Relaxed point defects in NaAg3TiSe4 (P-43m)

Each is one defect in a periodic cell, named by the atoms that it adds and removes. Nearby atoms may have rearranged, and its site needn't be the most stable one. Unless it was free, the lattice is the bulk crystal's, which may come from another functional.

Se in place of one Na atom (Ag18Na5Se25Ti6, charge +2, atomic moments summing to 0.8 μB), relaxed in r2SCAN+rVV10:
54
Lattice="-6.1895 -6.1895 6.1895 -6.1895 6.1895 6.1895 -6.1895 0 -12.3789" pbc="T T T"
Se -7.885 1.741 -7.786
Ag -9.259 -2.927 -6.283
Na -12.301 0.002 -6.232
Na -6.154 -0.039 -6.214
Ag -9.272 3.192 -6.136
Se -10.49 -4.594 -4.717
Se -7.871 -1.639 -4.497
Se -14.075 -1.541 -4.48
Se -10.681 1.699 -4.524
Ag -12.357 -3.339 -3.371
Ti -9.24 -3.144 -3.17
Ti -15.454 -3.05 -3.094
Ag -9.427 -0.061 -3.084
Ag -3.041 -0.027 -3.087
Ti -9.231 3.043 -3.073
Ag -12.32 3.1 -3.053
Ag -15.537 0.036 -3.014
Ag -6.144 2.968 -2.971
Se -10.856 -1.876 -1.842
Se -7.873 -4.512 -1.701
Se -4.524 -1.7 -1.747
Se -7.901 1.551 -1.672
Se -14.047 1.721 -1.676
Se -10.622 4.473 -1.654
Se -16.876 -1.674 -1.646
Ag -9.379 -3.118 -0.062
Na -12.374 -0.056 -0.04
Na -6.144 -0.036 -0.008
Ag -9.274 2.993 0.017
Se -1.259 1.244 1.215
Se -7.956 -1.646 1.606
Se -10.681 -4.554 1.687
Se -10.688 1.583 1.707
Se -4.6 1.766 1.706
Se -7.868 4.456 1.664
Se -13.952 -1.735 1.762
Ag -2.866 0.006 2.84
Ag -6.127 -2.925 2.949
Ti -9.234 -3.139 3.028
Ag -12.378 3.055 3.032
Ag -15.449 -0.033 3.073
Ti -9.285 3.045 3.072
Ag -9.309 -0.067 3.219
Ag -6.214 3.158 3.192
Se -7.656 -4.542 4.296
Se -4.355 -1.506 4.296
Se -7.875 1.664 4.532
Se -10.566 -1.875 4.643
Ag -9.338 3.103 6.142
Ag -9.036 -3.3 6.159
Na -12.374 -0.052 6.154
Se -7.718 4.346 7.718
Se -10.696 1.685 7.845
Ti -9.213 3.07 9.2

Se in place of one Na atom (Ag18Na5Se25Ti6, charge -2, atomic moments summing to 0.7 μB), relaxed in r2SCAN+rVV10:
54
Lattice="-6.1895 -6.1895 6.1895 -6.1895 6.1895 6.1895 -6.1895 0 -12.3789" pbc="T T T"
Se -7.806 -1.658 -10.412
Ti -9.259 -3.102 -9.193
Se -7.781 1.588 -7.851
Ag -9.381 -3.181 -6.168
Na -6.148 -0.097 -6.12
Na -12.33 0.018 -6.14
Ag -9.095 3.024 -6.136
Se -7.993 -1.679 -4.559
Se -10.739 -4.59 -4.492
Se -13.983 -1.707 -4.538
Se -10.714 1.741 -4.516
Ag -12.367 -3.156 -3.104
Ti -15.367 -3.104 -3.055
Ti -9.349 -3.128 -3.104
Ag -6.342 -3.011 -3.088
Ag -9.396 -0.018 -3.121
Ti -9.251 3.077 -3.077
Ag -3.006 0.061 -3.036
Ag -6.164 2.999 -3.036
Ag -12.354 3.027 -2.911
Se -7.909 -4.518 -1.675
Se -10.765 -1.698 -1.662
Se -4.682 -1.653 -1.697
Se -7.882 1.574 -1.703
Se -16.587 -1.662 -1.595
Se -14.072 1.604 -1.582
Se -10.64 4.493 -1.65
Ag -9.318 -3.103 -0.002
Na -6.107 0.047 0.047
Ag -9.232 3.024 -0.025
Na -12.231 0.11 0.153
Se -7.793 4.517 1.47
Se -7.902 -1.617 1.606
Se -10.664 -4.555 1.705
Se -13.974 -1.701 1.739
Se -4.515 1.733 1.742
Se -10.684 1.846 1.774
Ag -6.178 -3.04 2.961
Ag -9.347 0.041 3.03
Ti -9.288 -3.007 3.079
Ag -15.458 -0.026 3.082
Ag -3.188 0.011 3.189
Ag -6.063 3.204 3.27
Ti -9.012 3.307 3.287
Se -7.851 -4.28 4.512
Se -10.747 -1.627 4.491
Se -7.812 1.506 4.522
Se -4.577 -1.72 4.56
Se -7.585 4.897 4.778
Ag -9.364 -3.02 6.212
Na -12.327 0.099 6.193
Ag -9.12 3.208 6.267
Se -10.629 1.727 7.828
Ag -9.208 0.018 9.197

Se in place of one Ag atom (Ag17Na6Se25Ti6, charge +1), loosely relaxed in r2SCAN+rVV10:
54
Lattice="-6.1895 -6.1895 6.1895 -6.1895 6.1895 6.1895 -6.1895 0 -12.3789" pbc="T T T"
Se -8.709 1.171 -7.465
Ag -9.375 -3.111 -6.19
Na -6.155 0.009 -6.185
Ag -9.497 3.309 -6.057
Se -13.845 -1.672 -4.499
Se -7.894 -1.671 -4.538
Se -13.938 4.446 -4.499
Se -10.822 -4.395 -4.43
Se -10.735 1.722 -4.416
Ti -15.274 -3.067 -3.119
Ti -9.274 -3.079 -3.113
Ag -6.163 -3.037 -3.109
Ag -9.304 -0.002 -3.078
Ag -3.027 0.041 -3.121
Ag -6.162 3.027 -3.118
Ti -15.426 3.053 -3.121
Ti -9.241 3.122 -3.049
Ag -12.359 3.102 -2.885
Se -13.023 -3.92 -2.154
Se -10.819 -1.739 -1.825
Se -7.86 -4.474 -1.7
Se -4.445 -1.644 -1.702
Se -7.851 1.668 -1.668
Se -10.613 4.579 -1.65
Se -14.096 1.637 -1.635
Ag -9.339 -2.988 -0.083
Na -12.29 -0.014 -0.003
Na -6.102 0.032 -0.008
Ag -9.207 3.147 0.012
Se -10.645 -4.496 1.618
Se -7.863 -1.641 1.608
Se -4.382 1.83 1.555
Se -14.024 -1.671 1.697
Se -10.665 1.74 1.663
Se -7.777 4.525 1.695
Ag -3.305 -0.156 2.721
Ti -9.258 -3.062 3.044
Ag -6.184 -3.092 2.967
Ag -15.497 0.07 2.993
Ag -9.264 0.031 3.053
Ti -9.22 3.122 3.079
Ag -6.091 3.061 3.092
Se -10.697 -1.659 4.436
Se -4.519 -1.712 4.433
Se -7.834 -4.438 4.48
Se -7.817 1.683 4.482
Ag -9.139 -2.866 6.139
Na -12.362 0.008 6.145
Na -6.168 0.011 6.162
Ag -9.221 3.125 6.156
Se -10.645 1.692 7.805
Ag -9.174 -0.001 9.112
Se -10.594 -1.611 10.585
Na -12.326 0.036 12.325

Se in place of one Ti atom (Ag18Na6Se25Ti5, charge -2), loosely relaxed in r2SCAN+rVV10:
54
Lattice="-6.1895 -6.1895 6.1895 -6.1895 6.1895 6.1895 -6.1895 0 -12.3789" pbc="T T T"
Se -7.888 1.646 -7.856
Se -10.682 4.437 -7.869
Se -10.621 -1.791 -7.817
Na -5.892 0.196 -6.444
Ag -9.247 3.103 -6.108
Na -12.156 -0.179 -5.967
Ag -9.051 -3.357 -5.894
Se -11.031 -4.798 -4.833
Se -7.599 -1.391 -4.791
Se -14.025 -1.795 -4.455
Se -10.585 1.615 -4.394
Se -14.01 4.454 -4.448
Se -10.214 -2.098 -4.012
Ag -6.173 3.021 -3.225
Ag -6.809 -3.077 -3.062
Ag -15.428 -0.058 -3.102
Ag -3.208 0.007 -3.06
Ti -15.44 3.045 -3.071
Ag -12.282 3.07 -3.016
Ti -9.226 3.07 -3.039
Ag -12.103 -3.371 -2.863
Ag -9.002 -0.266 -2.767
Se -4.589 -1.752 -1.701
Se -10.563 4.577 -1.728
Se -14.023 1.632 -1.65
Se -7.781 1.671 -1.585
Se -11.058 -1.38 -1.41
Ag -9.32 -3.08 -0.627
Na -6.153 -0.088 0.01
Ag -9.371 3.074 0.051
Na -12.592 0.262 0.391
Se -7.93 -1.724 1.521
Se -10.588 -4.441 1.555
Se -4.491 1.63 1.642
Se -14.125 -1.612 1.8
Se -10.754 1.78 1.848
Se -7.869 4.482 1.759
Ti -9.258 -3.081 3.036
Ag -6.179 -2.943 3.01
Ag -9.193 0.007 3.01
Ag -3.138 -0.06 3.115
Ag -15.501 0.644 3.077
Ag -6.192 2.975 3.118
Ti -3.1 3.041 3.082
Ti -9.242 3.076 3.187
Se -7.838 -4.47 4.443
Se -10.69 -1.682 4.429
Se -7.841 1.617 4.614
Se -13.8 1.4 4.801
Na -6.465 5.929 5.906
Ag -9.272 -3.058 6.149
Ag -9.308 3.147 6.205
Na -12.233 -0.231 6.351
Se -10.674 1.661 7.9

Se in place of one Ti atom (Ag18Na6Se25Ti5, charge -4), loosely relaxed in r2SCAN+rVV10:
54
Lattice="-6.1895 -6.1895 6.1895 -6.1895 6.1895 6.1895 -6.1895 0 -12.3789" pbc="T T T"
Se -8.02 1.609 -7.886
Se -10.637 -1.839 -7.734
Na -5.617 0.552 -6.751
Ag -9.162 3.276 -6.166
Na -12.254 -0.12 -6.121
Ag -9.147 -2.897 -5.311
Se -7.201 -1.273 -5.147
Se -10.858 -4.737 -4.94
Se -10.678 1.737 -4.624
Se -13.952 -1.755 -4.447
Se -14.043 4.465 -4.421
Se -4.52 1.493 -4.228
Ag -9.024 -0.214 -3.743
Ag -6.766 -3.21 -3.549
Ag -12.233 -3.445 -3.238
Ag -15.331 -0.006 -3.07
Ti -15.47 3.039 -3.052
Ti -9.26 3.084 -3.123
Ag -12.352 2.957 -2.963
Ag -3.013 -0.129 -2.832
Se -7.768 1.7 -1.794
Se -4.535 -1.875 -1.682
Se -10.606 4.486 -1.734
Se -14.163 1.743 -1.526
Se -10.143 -0.468 -1.387
Na -7.418 -1.373 -1.276
Se -11.552 -2.364 -0.936
Ag -9.334 -3.604 -0.022
Ag -9.311 2.961 -0.036
Na -12.512 0.109 0.135
Se -7.919 -1.862 1.622
Se -4.525 1.645 1.609
Se -7.9 4.451 1.695
Se -14.219 -1.428 1.846
Se -10.697 1.661 1.793
Ag -12.396 -2.913 2.958
Ag -9.185 -0.072 3.035
Ag -15.316 1.135 3.036
Ti -9.251 -3.198 3.148
Ag -6.146 -3.076 3.094
Ag -3.277 -0.088 3.12
Ti -9.243 2.999 3.143
Ag -6.181 3.035 3.066
Ti -3.11 3.039 3.053
Se -10.632 -1.709 4.518
Se -7.764 -4.528 4.592
Se -7.779 1.578 4.555
Se -13.579 1.648 4.775
Na -6.295 5.912 6.099
Ag -9.219 -3.092 6.226
Ag -9.218 3.053 6.213
Na -12.264 -0.218 6.317
Se -10.668 1.617 7.883
Se -10.686 -1.689 10.628

Se in place of one Ti atom (Ag18Na6Se25Ti5, charge -6), relaxed in r2SCAN+rVV10:
54
Lattice="-6.1895 -6.1895 6.1895 -6.1895 6.1895 6.1895 -6.1895 0 -12.3789" pbc="T T T"
Ti -9.262 -3.073 -9.297
Se -8.252 1.714 -7.975
Se -10.645 -1.729 -7.864
Na -6.908 -0.791 -7.538
Ag -9.408 3.265 -6.175
Na -12.334 -0.19 -6.11
Se -10.796 -4.427 -5.171
Ag -9.035 -2.68 -5.154
Se -7.196 -1.006 -4.771
Se -10.565 1.448 -4.613
Se -13.923 4.544 -4.374
Se -13.767 -1.804 -4.252
Ag -9.346 -5.164 -3.123
Ag -11.338 -2.73 -3.101
Ag -9.142 -0.629 -3.067
Ag -15.2 0.043 -3.094
Ag -12.297 2.615 -3.073
Ti -9.217 2.841 -3.107
Ag -7.005 -2.84 -3.048
Ag -3.152 0.005 -2.869
Se -7.675 1.525 -1.747
Se -10.585 4.113 -1.681
Se -4.525 -1.812 -1.616
Se -14.224 1.892 -1.479
Se -11.402 -4.779 -1.338
Se -10.919 -0.82 -1.261
Ag -9.29 -2.907 -0.993
Na -6.22 -0.14 -0.011
Ag -9.229 2.642 0.045
Na -12.773 0.326 0.464
Se -7.946 -1.833 1.436
Se -4.588 1.835 1.359
Se -8.024 4.527 1.647
Se -10.58 -4.476 1.79
Se -14.245 -1.614 1.846
Se -10.794 1.77 1.947
Ag -6.135 -2.985 2.909
Ag -9.107 -0.015 2.904
Ag -3.447 0.035 2.883
Ag -6.229 3.148 2.948
Ag -12.341 -3.004 3.039
Ti -3.249 3.144 3.001
Ti -9.203 -3.109 3.125
Ti -9.239 3.074 3.172
Se -7.695 -4.473 4.516
Se -10.559 -1.604 4.517
Se -7.716 1.633 4.508
Se -13.572 1.463 4.734
Ag -8.945 -2.863 6.194
Ag -9.068 3.147 6.201
Na -6.255 6.092 6.173
Na -12.229 -0.241 6.38
Se -10.565 1.664 7.818
Se -10.802 -1.533 10.57

Se in place of one Ti atom (Ag18Na6Se25Ti5, charge -1, atomic moments summing to 0.7 μB), loosely relaxed in r2SCAN+rVV10:
54
Lattice="-6.1895 -6.1895 6.1895 -6.1895 6.1895 6.1895 -6.1895 0 -12.3789" pbc="T T T"
Se -10.663 -1.731 -7.853
Se -7.944 1.639 -7.85
Na -6.066 0.139 -6.304
Ag -9.184 -3.199 -6.193
Ag -9.286 3.113 -6.157
Na -12.287 -0.098 -6.096
Se -10.835 -4.752 -4.637
Se -7.613 -1.594 -4.596
Se -14.061 -1.738 -4.486
Se -10.665 1.667 -4.464
Se -14.039 4.485 -4.499
Se -9.955 -2.404 -3.759
Ag -3.107 0.002 -3.062
Ti -15.458 3.07 -3.1
Ag -12.344 3.104 -3.061
Ti -9.27 3.124 -3.077
Ag -12.398 -3.204 -3.003
Ag -6.299 -3.197 -3.004
Ag -9.185 0.023 -2.987
Se -4.514 -1.71 -1.676
Se -14.034 1.626 -1.727
Se -10.665 4.555 -1.696
Se -7.827 1.74 -1.634
Se -10.822 -1.586 -1.426
Ag -9.203 -3.203 -0.156
Na -6.225 -0.071 -0.049
Ag -9.311 3.129 0.022
Na -12.482 0.149 0.172
Se -7.888 -1.697 1.636
Se -10.666 -4.496 1.663
Se -14.091 -1.639 1.708
Se -4.537 1.647 1.652
Se -10.678 1.703 1.727
Se -7.865 4.505 1.719
Ag -12.372 -3.088 3.039
Ti -9.279 -3.083 3.069
Ag -6.19 -3.065 3.072
Ag -9.236 -0.003 3.094
Ag -3.123 -0.035 3.068
Ag -6.194 3.05 3.095
Ti -9.264 3.084 3.132
Ti -3.124 3.058 3.085
Ag -15.398 0.195 3.175
Se -7.868 -4.477 4.505
Se -10.697 -1.677 4.481
Se -4.521 4.478 4.502
Se -7.835 1.65 4.555
Se -13.843 1.482 4.71
Na -6.328 6.092 6.049
Ag -9.317 -3.09 6.183
Ag -9.27 3.092 6.191
Na -12.284 -0.122 6.287
Se -10.697 1.686 7.867
Ag -9.309 -0.033 9.258

Se in place of one Ti atom (Ag18Na6Se25Ti5, charge -3, atomic moments summing to 0.7 μB), loosely relaxed in r2SCAN+rVV10:
54
Lattice="-6.1895 -6.1895 6.1895 -6.1895 6.1895 6.1895 -6.1895 0 -12.3789" pbc="T T T"
Se -10.616 -1.824 -7.753
Se -7.988 1.62 -7.845
Na -5.581 0.502 -6.772
Na -12.285 -0.132 -6.176
Ag -9.2 3.222 -6.136
Ag -9.099 -2.902 -5.38
Se -7.153 -1.293 -5.138
Se -10.837 -4.681 -4.893
Se -10.69 1.674 -4.584
Se -13.983 -1.73 -4.443
Se -14.02 4.448 -4.443
Se -4.549 1.548 -4.272
Ag -8.963 -0.143 -3.824
Ag -6.748 -3.223 -3.527
Ag -12.362 -3.488 -3.259
Ag -15.389 -0.001 -3.068
Ti -15.465 3.043 -3.07
Ti -9.262 3.037 -3.096
Ag -12.365 2.954 -2.951
Ag -3.028 -0.105 -2.919
Se -4.522 -1.845 -1.719
Se -7.789 1.649 -1.748
Se -10.597 4.449 -1.736
Se -10.214 -0.475 -1.499
Se -14.179 1.729 -1.541
Na -7.391 -1.36 -1.277
Se -11.5 -2.356 -0.985
Ag -9.302 -3.558 0.029
Ag -9.299 2.971 -0.01
Na -12.562 0.125 0.166
Se -7.926 -1.814 1.645
Se -4.502 1.649 1.66
Se -7.877 4.442 1.691
Se -10.7 1.655 1.779
Se -14.218 -1.493 1.864
Ag -15.249 1.062 3.002
Ti -9.259 -3.17 3.148
Ag -6.146 -3.067 3.096
Ag -12.414 -2.948 3.052
Ag -9.226 -0.06 3.073
Ag -3.205 -0.089 3.113
Ti -9.243 3.007 3.128
Ag -6.171 3.04 3.091
Ti -3.103 3.059 3.084
Se -10.637 -1.717 4.546
Se -7.788 -4.527 4.559
Se -7.795 1.592 4.55
Se -13.593 1.655 4.791
Na -6.282 5.971 6.126
Ag -9.219 -3.118 6.235
Ag -9.237 3.076 6.194
Na -12.261 -0.207 6.321
Se -10.676 1.641 7.866
Se -10.686 -1.693 10.672

Se in place of one Ti atom (Ag18Na6Se25Ti5, charge -5, atomic moments summing to 0.7 μB), loosely relaxed in r2SCAN+rVV10:
54
Lattice="-6.1895 -6.1895 6.1895 -6.1895 6.1895 6.1895 -6.1895 0 -12.3789" pbc="T T T"
Se -7.771 -1.641 -10.55
Ti -9.273 -3.074 -9.251
Se -8.256 1.75 -7.954
Se -10.663 -1.724 -7.83
Na -6.913 -0.748 -7.616
Ag -9.448 3.283 -6.153
Na -12.361 -0.16 -6.124
Ag -9.04 -2.681 -5.176
Se -10.82 -4.437 -5.078
Se -7.216 -0.984 -4.848
Se -10.593 1.461 -4.59
Se -13.788 -1.786 -4.271
Ag -11.354 -2.846 -3.102
Ag -6.954 -2.805 -3.124
Ag -9.115 -0.579 -3.108
Ag -15.204 0.048 -3.077
Ag -12.317 2.683 -3.079
Ti -9.234 2.856 -3.106
Ag -3.148 -0.001 -2.87
Se -7.727 1.509 -1.736
Se -10.597 4.136 -1.676
Se -4.539 -1.806 -1.622
Se -14.199 1.873 -1.459
Se -10.933 -0.994 -1.362
Se -11.222 -4.844 -1.348
Ag -9.17 -2.921 -1.013
Na -6.245 -0.161 -0.016
Ag -9.241 2.697 0.049
Na -12.688 0.226 0.397
Se -4.592 1.832 1.385
Se -7.963 -1.832 1.461
Se -8.015 4.525 1.657
Se -10.618 -4.474 1.821
Se -14.248 -1.6 1.85
Se -10.797 1.758 1.913
Ag -6.148 -2.977 2.934
Ag -9.131 -0.014 2.921
Ag -3.456 0.045 2.925
Ag -15.394 1.027 3.016
Ag -6.234 3.141 2.976
Ti -3.247 3.163 3.001
Ti -9.222 -3.113 3.133
Ag -12.372 -2.999 3.087
Ti -9.259 3.076 3.166
Se -7.705 -4.476 4.519
Se -10.571 -1.608 4.528
Se -7.747 1.638 4.516
Se -13.459 1.506 4.688
Ag -8.964 -2.884 6.196
Ag -9.113 3.14 6.216
Na -6.27 6.093 6.185
Na -12.227 -0.212 6.392
Se -10.576 1.671 7.861
Se -10.804 -1.524 10.574

Se in place of one Ti atom (Ag18Na6Se25Ti5, charge +1, atomic moments summing to 0.7 μB), loosely relaxed in r2SCAN+rVV10:
54
Lattice="-6.1895 -6.1895 6.1895 -6.1895 6.1895 6.1895 -6.1895 0 -12.3789" pbc="T T T"
Na -6.204 0.028 -12.225
Se -7.879 -1.695 -10.625
Ti -9.308 -3.053 -9.193
Ag -9.311 0.019 -9.248
Se -7.869 1.807 -7.996
Se -10.714 -1.652 -7.782
Na -5.806 0.365 -6.627
Ag -9.46 2.924 -6.226
Ag -8.996 -2.496 -5.938
Se -7.051 -1.294 -4.894
Se -10.477 -4.287 -4.558
Se -10.79 1.514 -4.482
Ag -9.002 -0.308 -3.638
Ag -12.571 -2.891 -3.378
Ag -6.416 -3.025 -3.153
Ti -9.279 2.909 -3.182
Ag -3.088 -0.031 -3.073
Ag -6.199 2.893 -3
Ag -12.406 3.008 -3.037
Ag -15.529 0.087 -2.803
Se -10.245 -4.029 -2.191
Se -10.524 -1.659 -1.897
Se -7.979 1.398 -1.792
Se -10.574 4.425 -1.787
Se -7.883 -4.498 -1.718
Se -4.583 -1.709 -1.699
Se -14.137 1.832 -1.441
Ag -9.269 2.913 -0.054
Na -12.399 -0.051 0.017
Na -6.186 -0.026 0.002
Ag -9.151 -2.826 0.175
Se -13.973 -1.977 1.538
Se -7.946 4.429 1.65
Se -10.575 -4.45 1.667
Se -10.799 1.673 1.697
Se -4.587 1.672 1.724
Se -7.763 -1.583 1.895
Ag -15.251 -0.236 2.899
Ag -9.424 0.01 3.148
Ti -9.367 3.063 3.1
Ag -6.285 3.055 3.138
Ag -6.173 -3.169 3.245
Ti -9.251 -3.073 3.179
Se -10.786 -1.729 4.538
Se -7.898 -4.555 4.603
Se -7.975 1.679 4.557
Se -4.634 4.495 4.567
Na -6.289 0.003 6.14
Ag -9.372 -3.146 6.216
Ag -9.362 3.157 6.236
Na -12.385 -0.056 6.315
Se -8.126 -1.48 7.823
Se -10.682 1.685 7.964
Ti -9.406 -3.015 9.26

Na in place of one Se atom (Ag18Na7Se23Ti6, charge +1), loosely relaxed in r2SCAN+rVV10:
54
Lattice="-6.1895 -6.1895 6.1895 -6.1895 6.1895 6.1895 -6.1895 0 -12.3789" pbc="T T T"
Se -7.941 -1.736 -10.535
Ti -9.242 2.926 -9.294
Ag -9.482 -0.189 -9.056
Se -7.868 1.528 -7.844
Se -10.555 -1.988 -7.447
Na -12.277 0.045 -6.153
Na -6.058 0.014 -6.165
Ag -9.209 3.086 -6.188
Ag -9.188 -3.763 -5.689
Na -12.102 -3.971 -5.617
Se -13.921 -1.891 -4.517
Se -7.78 -1.66 -4.545
Se -10.707 1.801 -4.446
Ag -15.251 -0.114 -3.066
Ag -9.152 0.131 -3.142
Ag -3.168 0.051 -3.136
Ti -9.263 3.29 -3.141
Ti -9.026 -2.955 -2.985
Ti -15.412 2.952 -2.912
Ag -12.316 3.222 -2.87
Ag -12.403 -2.934 -2.613
Se -10.581 4.909 -1.886
Se -7.82 -4.6 -1.766
Se -7.873 1.917 -1.675
Se -4.431 -1.681 -1.622
Se -10.492 -1.609 -1.618
Se -13.92 1.581 -1.577
Na -6.296 0.016 -0.131
Ag -9.369 3.43 -0.076
Ag -9.055 -3.139 0.04
Na -12.209 0.001 0.085
Se -14.107 -1.485 1.613
Se -10.562 1.766 1.618
Se -10.674 -4.371 1.691
Se -4.481 1.485 1.698
Se -7.811 4.585 1.727
Se -7.722 -1.681 1.772
Ag -15.818 0.559 2.424
Ag -12.376 -2.872 3.044
Ag -6.134 3.009 2.967
Ti -9.22 -3.046 3.132
Ag -9.196 0.055 3.069
Ag -12.274 3.069 3.089
Ti -9.219 3.133 3.102
Ag -6.091 -3.056 3.272
Se -4.435 4.42 4.43
Se -10.611 -1.612 4.53
Se -7.857 -4.551 4.561
Se -7.818 1.748 4.561
Na -7.223 5.005 5.228
Ag -9.39 -3.175 6.218
Na -12.326 0.038 6.198
Ag -9.379 2.982 6.328
Se -10.675 1.561 8.068

Na in place of one Se atom (Ag18Na7Se23Ti6, charge +3), relaxed in r2SCAN+rVV10:
54
Lattice="-6.1895 -6.1895 6.1895 -6.1895 6.1895 6.1895 -6.1895 0 -12.3789" pbc="T T T"
Ti -9.245 3.005 -9.288
Ag -9.274 -0.079 -9.181
Se -7.818 1.627 -7.829
Se -10.708 -1.776 -7.739
Ag -8.87 -2.855 -6.272
Na -12.376 0.147 -6.181
Na -6.049 0.063 -6.167
Ag -9.243 3.093 -6.192
Na -12.156 -3.646 -5.939
Se -13.964 -1.753 -4.529
Se -10.669 1.702 -4.51
Se -7.739 -1.629 -4.398
Se -14.093 4.459 -4.45
Ag -3.163 0.006 -3.166
Ag -15.403 -0.071 -3.069
Ag -9.243 0.08 -3.095
Ti -15.46 3.009 -3.051
Ag -12.366 3.074 -3.098
Ti -9.273 3.124 -3.094
Ti -9.028 -2.917 -2.866
Ag -12.481 -2.789 -2.689
Se -13.994 1.612 -1.651
Se -7.851 1.734 -1.661
Se -10.716 4.544 -1.695
Se -7.767 -4.457 -1.565
Se -4.461 -1.671 -1.644
Se -10.559 -1.611 -1.589
Na -6.203 0.015 -0.007
Ag -9.307 3.136 -0.004
Ag -9.221 -3.078 0.112
Na -12.339 0.047 0.117
Se -10.719 -4.424 1.73
Se -14.056 -1.634 1.671
Se -4.438 1.563 1.7
Se -10.626 1.667 1.705
Se -7.854 4.524 1.689
Se -7.796 -1.671 1.753
Ag -6.137 3.031 2.971
Ag -6.163 -3.171 3.103
Ti -9.255 -3.065 3.142
Ag -12.269 3.054 3.135
Ti -9.244 3.101 3.103
Ag -12.376 -2.985 3.156
Ag -9.213 0.017 3.154
Ag -15.174 -0.092 3.393
Se -7.869 -4.577 4.523
Se -7.815 1.747 4.536
Se -4.464 4.438 4.464
Se -10.632 -1.655 4.567
Na -7.212 5.036 5.162
Ag -9.305 -3.164 6.21
Ag -9.349 3.029 6.245
Na -12.279 -0.084 6.28
Se -10.671 1.592 7.937

Na in place of one Se atom (Ag18Na7Se23Ti6, charge -1), loosely relaxed in r2SCAN+rVV10:
54
Lattice="-6.1895 -6.1895 6.1895 -6.1895 6.1895 6.1895 -6.1895 0 -12.3789" pbc="T T T"
Na -5.793 0.322 -10.088
Ti -9.262 -3.103 -9.166
Ag -9.229 -0.003 -9.096
Se -7.561 1.789 -8.091
Se -10.632 4.458 -7.829
Se -10.514 -1.75 -7.607
Ag -9.186 2.869 -6.266
Na -12.326 -0.053 -6.188
Na -6.246 -0.013 -6.12
Ag -9.906 -3.846 -5.497
Se -7.984 -1.772 -4.592
Se -10.7 1.654 -4.469
Se -14.047 4.5 -4.472
Ag -11.894 -2.943 -3.688
Ag -6.223 -3.065 -3.103
Ag -3.116 0.091 -3.108
Ti -9.261 3.115 -3.145
Ti -9.238 -3.034 -2.953
Ag -15.331 0.007 -2.995
Ag -9.209 -0.009 -3.049
Ag -12.348 3.095 -2.948
Se -10.581 4.785 -1.899
Se -4.502 -1.626 -1.672
Se -7.784 -4.522 -1.555
Se -7.88 1.783 -1.631
Se -10.664 -1.585 -1.517
Se -14.118 1.778 -1.48
Ag -9.362 3.311 -0.061
Na -12.42 0.047 0.022
Na -6.254 0.029 -0.023
Ag -9.108 -2.962 0.063
Se -14.067 -1.721 1.572
Se -10.681 1.781 1.649
Se -10.652 -4.402 1.658
Se -4.485 1.587 1.712
Se -7.847 4.559 1.722
Se -7.777 -1.592 1.828
Ag -15.211 0.446 2.484
Ag -12.38 -3.045 3.076
Ti -9.259 -3.032 3.135
Ag -9.318 0.085 3.116
Ti -9.296 3.147 3.095
Ag -6.145 3.054 3.069
Ag -6.109 -2.967 3.312
Se -10.716 -1.628 4.526
Se -7.865 -4.458 4.577
Se -7.886 1.763 4.559
Na -7.226 5.133 5.125
Ag -9.362 -3.069 6.222
Na -12.322 0.052 6.245
Ag -9.412 3.074 6.271
Se -7.846 -1.678 7.839
Se -10.718 1.673 8.028
Ti -9.253 -3.103 9.249

Na in place of one Se atom (Ag18Na7Se23Ti6, charge +2, atomic moments summing to 0.7 μB), relaxed in r2SCAN+rVV10:
54
Lattice="-6.1895 -6.1895 6.1895 -6.1895 6.1895 6.1895 -6.1895 0 -12.3789" pbc="T T T"
Ti -9.228 2.966 -9.308
Ag -9.306 -0.111 -9.18
Se -7.805 1.588 -7.862
Se -10.716 -1.809 -7.717
Ag -8.835 -2.833 -6.226
Na -12.366 0.126 -6.167
Na -6.049 0.061 -6.167
Ag -9.205 3.079 -6.206
Na -12.071 -3.704 -5.878
Se -13.924 -1.809 -4.541
Se -10.681 1.729 -4.52
Se -7.687 -1.567 -4.392
Se -14.111 4.419 -4.433
Ag -3.168 0.015 -3.177
Ag -15.368 -0.109 -3.117
Ag -9.247 0.119 -3.115
Ti -9.288 3.161 -3.107
Ti -15.48 2.975 -3.029
Ag -12.383 3.045 -3.041
Ti -9.025 -2.861 -2.857
Ag -12.424 -2.802 -2.65
Se -4.458 -1.673 -1.654
Se -7.86 1.778 -1.67
Se -10.727 4.569 -1.707
Se -7.766 -4.455 -1.56
Se -14.036 1.578 -1.62
Se -10.561 -1.541 -1.547
Na -6.244 -0.006 -0.047
Ag -9.305 3.169 -0.005
Ag -9.233 -3.074 0.124
Na -12.33 0.04 0.112
Se -10.732 -4.408 1.738
Se -14.081 -1.597 1.664
Se -4.446 1.535 1.68
Se -10.596 1.655 1.687
Se -7.839 4.534 1.695
Se -7.798 -1.663 1.767
Ag -6.126 3.014 2.957
Ag -6.171 -3.174 3.1
Ti -9.259 -3.058 3.146
Ag -12.25 3.014 3.106
Ti -9.238 3.105 3.098
Ag -12.388 -2.953 3.152
Ag -9.2 0.026 3.177
Ag -15.258 0.002 3.331
Se -4.44 4.416 4.441
Se -7.867 -4.578 4.531
Se -7.806 1.763 4.549
Se -10.635 -1.643 4.572
Na -7.218 5.023 5.17
Ag -9.32 -3.165 6.206
Na -12.32 -0.05 6.233
Ag -9.389 3.004 6.255
Se -10.689 1.56 7.948
